Relaxed point defects in V2FeB2 (P4/mbm)

Each is one defect in a periodic cell, named by the atoms that it adds and removes. Nearby atoms may have rearranged, and its site needn't be the most stable one. Unless it was free, the lattice is the bulk crystal's, which may come from another functional.

Ga in place of one Fe atom (B32Fe15GaV32, net moment 2.4 μB), relaxed in r2SCAN:
80
Lattice="5.56 5.56 -6.0644 5.56 -5.56 -6.0644 -5.56 -5.56 -6.0644" pbc="T T T"
V 3.752 -6.561 -15.138
V 4.561 -3.747 -15.139
B 2.159 -6.182 -13.641
B 3.405 -4.933 -13.639
B 6.188 -3.4 -13.639
Fe 2.783 -2.778 -13.644
B 4.939 -2.154 -13.641
V 0.993 -7.343 -12.129
V 3.775 -6.547 -12.127
V 1.793 -4.567 -12.127
V 4.574 -3.769 -12.127
V 1.006 -1.809 -12.149
V 6.555 -1.788 -12.127
V 3.778 -0.988 -12.129
V 9.312 -1.001 -12.149
B 0.65 -8.919 -10.612
B -0.619 -7.716 -10.612
B 2.161 -6.18 -10.612
Fe 0.003 -5.558 -10.611
B 3.406 -4.933 -10.611
B 0.625 -3.4 -10.612
B 6.188 -3.401 -10.612
Fe 2.788 -2.783 -10.612
B -0.643 -2.198 -10.612
B 4.941 -2.156 -10.612
B 2.203 -0.645 -10.612
B 7.721 -0.62 -10.612
Ga 0.003 0.002 -10.611
Fe 5.563 0.002 -10.611
B 3.405 0.624 -10.612
B 8.923 0.648 -10.612
V 0.993 -7.343 -9.094
V -1.787 -6.55 -9.096
V 3.774 -6.547 -9.096
V 1.793 -4.567 -9.096
V -0.987 -3.773 -9.094
V 4.574 -3.769 -9.096
V 1.006 -1.809 -9.074
V 6.555 -1.788 -9.096
V 3.778 -0.988 -9.094
V 1.814 1.004 -9.074
V 7.348 0.991 -9.094
V 4.572 1.791 -9.096
B -3.398 -6.183 -7.584
B 2.159 -6.182 -7.582
Fe 0.003 -5.558 -7.579
B -2.153 -4.935 -7.582
B 3.405 -4.934 -7.584
B 0.627 -3.402 -7.577
B 6.188 -3.4 -7.584
Fe -2.777 -2.778 -7.579
Fe 2.783 -2.778 -7.579
B -0.622 -2.157 -7.574
B 4.939 -2.154 -7.582
B 2.162 -0.623 -7.574
Fe 0.003 0.002 -7.597
Fe 5.563 0.002 -7.579
B 3.407 0.625 -7.577
B 6.187 2.158 -7.582
Fe 2.783 2.782 -7.579
B 4.938 3.403 -7.584
V -3.746 -4.556 -6.084
V 1.788 -4.568 -6.064
V -0.988 -3.769 -6.063
V 4.561 -3.747 -6.084
V 0.992 -1.787 -6.063
V 3.774 -0.99 -6.063
V 1.792 0.99 -6.063
V 4.573 1.787 -6.064
B 0.625 -3.4 -4.547
Fe -2.772 -2.773 -4.547
Fe 2.778 -2.774 -4.547
B -0.622 -2.156 -4.547
B 2.16 -0.624 -4.547
Fe 0.003 0.002 -4.547
B 3.405 0.623 -4.547
Fe 2.779 2.777 -4.547
V 0.992 -1.787 -3.032
V 1.792 0.99 -3.032
Fe 0.003 0.002 -1.497
